Relaxed surfaces of TiC (P63/mmc)

Miller indices refer to the conventional cell with roughly a = 3.0 Å, c = 10.3 Å. A slab's termination, or an adsorbate's site, needn't be the most stable one. Unless it was free, the lattice is the bulk crystal's, which may come from another functional.

A (10-10) slab (16 C and 16 Ti atoms), relaxed in r2SCAN:
32
Lattice="3.0454 0 0 0 10.4116 0 0 0 26.1289" pbc="T T F"
C 1.523 7.809 7.687
Ti 0 6.477 8.302
Ti 0 9.14 8.302
C 1.523 5.228 9.123
C 1.523 10.39 9.123
Ti 0 1.162 10.02
Ti 0 4.044 10.02
C 0 7.809 10.044
C 1.523 2.603 10.563
Ti 1.523 6.459 10.87
Ti 1.523 9.158 10.87
C 0 0 11.753
C 0 5.206 11.753
Ti 1.523 1.237 12.647
Ti 1.523 3.969 12.647
C 1.523 7.809 12.724
C 0 2.603 13.405
Ti 0 6.442 13.482
Ti 0 9.175 13.482
C 1.523 0 14.376
C 1.523 5.206 14.376
Ti 0 1.253 15.259
Ti 0 3.953 15.259
C 0 7.809 15.566
C 1.523 2.603 16.085
Ti 1.523 6.367 16.109
Ti 1.523 9.25 16.109
C 0 0.022 17.006
C 0 5.184 17.006
Ti 1.523 1.271 17.827
Ti 1.523 3.934 17.827
C 0 2.603 18.442

A (11-24) slab (32 C and 32 Ti atoms), relaxed in r2SCAN:
64
Lattice="5.2749 0 0 0 12.0623 0 0 0 25.2715" pbc="T T F"
Ti 0.697 4.668 7.522
Ti 3.762 7.719 7.499
C 4.52 5.963 7.932
C 0.031 8.776 7.943
C 5.185 3.027 8.107
Ti 1.613 9.93 8.656
Ti 4.42 1.225 8.871
Ti 3.542 3.999 8.858
Ti 0.866 7.107 8.853
C 1.773 5.178 9.166
C 2.635 8.202 9.201
C 5.166 11.204 9.281
C 3.662 11.3 9.283
C 2.732 2.185 9.414
Ti 4.313 9.245 9.935
Ti 0.933 3.2 10.01
Ti 1.877 0.379 10.074
Ti 3.5 6.363 10.097
C 0.762 10.542 10.412
C 0.053 1.467 10.698
C 4.386 4.449 10.678
C 5.261 7.416 10.657
Ti 1.727 8.496 11.296
Ti 3.538 2.491 11.387
Ti 0.855 5.578 11.39
Ti 4.4 11.66 11.39
C 3.493 9.708 11.892
C 2.636 0.65 11.975
C 1.754 3.657 12.023
C 2.625 6.689 11.965
Ti 0.88 1.713 12.61
Ti 4.398 7.742 12.586
Ti 3.515 4.85 12.685
Ti 1.757 10.878 12.661
C 0.883 8.934 13.249
C 0.012 5.903 13.306
C 0.001 11.941 13.296
C 4.419 2.883 13.38
Ti 3.512 0.931 13.882
Ti 1.782 7.013 13.882
Ti 4.374 10.1 13.884
Ti 0.91 4.096 13.976
C 2.652 5.175 14.615
C 3.526 8.142 14.593
C 2.584 11.124 14.573
C 1.875 2.049 14.86
Ti 0.76 0.15 15.197
Ti 4.412 6.229 15.174
Ti 3.599 3.346 15.336
Ti 1.704 9.391 15.262
C 5.181 10.407 15.857
C 4.25 1.291 15.989
C 2.747 1.387 15.99
C 0.002 4.389 16.071
C 0.864 7.413 16.106
Ti 1.771 5.484 16.419
Ti 4.37 8.592 16.413
Ti 3.492 11.366 16.4
Ti 1.024 2.661 16.615
C 2.727 9.564 17.164
C 2.607 3.815 17.328
C 3.392 6.628 17.339
Ti 1.941 7.923 17.749
Ti 4.15 4.872 17.773

A (11-22) slab (32 C and 32 Ti atoms), relaxed in r2SCAN:
64
Lattice="5.2749 0 0 0 10.8478 0 0 0 26.3919" pbc="T T F"
Ti 4.285 3.371 7.902
Ti 3.809 8.618 7.859
C 2.626 4.456 8.084
C 0.064 9.787 8.06
Ti 1.634 0.189 8.462
Ti 0.947 5.699 8.585
C 3.669 1.667 8.748
C 4.64 7.1 8.702
C 5.2 1.591 8.798
Ti 1.798 2.967 9.244
Ti 0.891 8.379 9.357
C 2.663 9.508 9.406
C 0.015 4.194 9.513
Ti 3.535 5.322 9.876
Ti 4.339 10.678 9.869
C 0.768 1.201 10.046
C 1.833 6.611 10.151
Ti 4.384 2.518 10.732
Ti 3.523 7.91 10.723
C 2.638 3.71 11.005
C 5.271 9.113 11.027
Ti 0.881 4.879 11.398
Ti 1.749 10.31 11.37
C 3.495 0.781 11.658
C 4.405 6.21 11.704
Ti 1.779 2.091 12.146
Ti 0.863 7.507 12.169
C 0.006 3.292 12.475
C 2.635 8.711 12.452
Ti 3.504 4.482 12.792
Ti 4.4 9.908 12.797
C 0.879 0.365 13.175
C 1.758 5.781 13.217
Ti 4.409 1.663 13.6
Ti 3.512 7.085 13.595
C 2.631 2.854 13.917
C 0.002 8.282 13.94
Ti 0.859 4.054 14.246
Ti 1.775 9.487 14.223
C 4.418 5.364 14.734
C 3.508 10.784 14.687
Ti 1.757 1.267 14.994
Ti 0.889 6.683 15.022
C 0 2.436 15.387
C 2.642 7.88 15.365
Ti 3.528 3.628 15.66
Ti 4.389 9.084 15.669
C 0.804 10.383 16.241
C 1.869 4.944 16.346
Ti 4.378 0.823 16.516
Ti 3.573 6.315 16.522
C 2.623 1.952 16.879
C 5.249 7.486 16.986
Ti 1.747 8.615 17.034
Ti 0.839 3.178 17.148
C 4.244 4.478 17.644
C 2.713 4.555 17.594
C 3.273 9.893 17.69
Ti 1.69 0.446 17.806
Ti 1.004 5.956 17.93
C 0.011 1.69 18.308
C 2.573 7.206 18.332
Ti 3.627 2.775 18.49
Ti 4.103 8.375 18.532

A (20-21) slab (32 C and 32 Ti atoms), relaxed in r2SCAN with the first 28 atoms held:
64
Lattice="3.0454 0 0 1.5227 20.9895 0 0 0 26.9579" pbc="T T F"
Ti 1.523 18.87 11.275
C 1.523 6.974 11.54
C 3.045 14.831 11.649
C 3.045 1.699 11.758
Ti 1.523 10.791 12.024
Ti 3.045 5.516 12.242
C 3.045 19.995 12.303
Ti 1.523 13.485 12.365
Ti 3.045 8.21 12.583
C 1.523 17.303 12.849
C 1.523 4.17 12.958
C 3.045 12.028 13.067
Ti 3.045 0.131 13.332
C 1.523 9.335 13.612
Ti 3.045 15.845 13.55
Ti 3.045 2.825 13.673
Ti 3.045 18.539 13.891
C 3.045 6.642 14.157
C 1.523 14.499 14.266
C 1.523 1.367 14.375
Ti 3.045 10.46 14.64
Ti 1.523 5.185 14.858
C 1.523 19.664 14.92
Ti 3.045 13.154 14.982
Ti 1.523 7.879 15.2
C 3.045 16.971 15.465
C 3.045 3.839 15.574
C 1.523 11.696 15.683
Ti 3.045 8.679 7.622
C 1.523 17.957 7.939
C 1.523 9.805 8.277
Ti 3.045 16.552 8.396
Ti 3.045 19.197 8.729
C 3.045 7.267 8.953
C 1.523 15.179 9.034
Ti 3.045 11.019 9.418
Ti 1.523 5.861 9.694
C 1.523 20.355 9.709
Ti 3.045 13.908 9.765
Ti 1.523 8.499 10.073
C 1.523 12.341 10.073
C 3.045 4.52 10.335
C 3.045 17.643 10.252
Ti 1.523 0.378 10.781
C 3.045 9.683 10.983
Ti 1.523 16.194 10.951
Ti 1.523 3.233 11.145
Ti 3.045 20.823 15.937
Ti 1.523 15.445 16.084
C 3.045 9.034 16.195
Ti 1.523 2.518 16.275
Ti 1.523 18.311 16.447
C 1.523 6.074 16.685
C 3.045 14.192 16.861
C 3.045 1.062 16.957
Ti 1.523 10.15 17.182
Ti 3.045 4.895 17.39
Ti 1.523 12.816 17.53
C 3.045 19.335 17.51
C 3.045 11.417 17.969
C 1.523 3.516 18.189
Ti 1.523 20.504 18.49
Ti 3.045 2.192 18.813
C 1.523 0.76 19.253
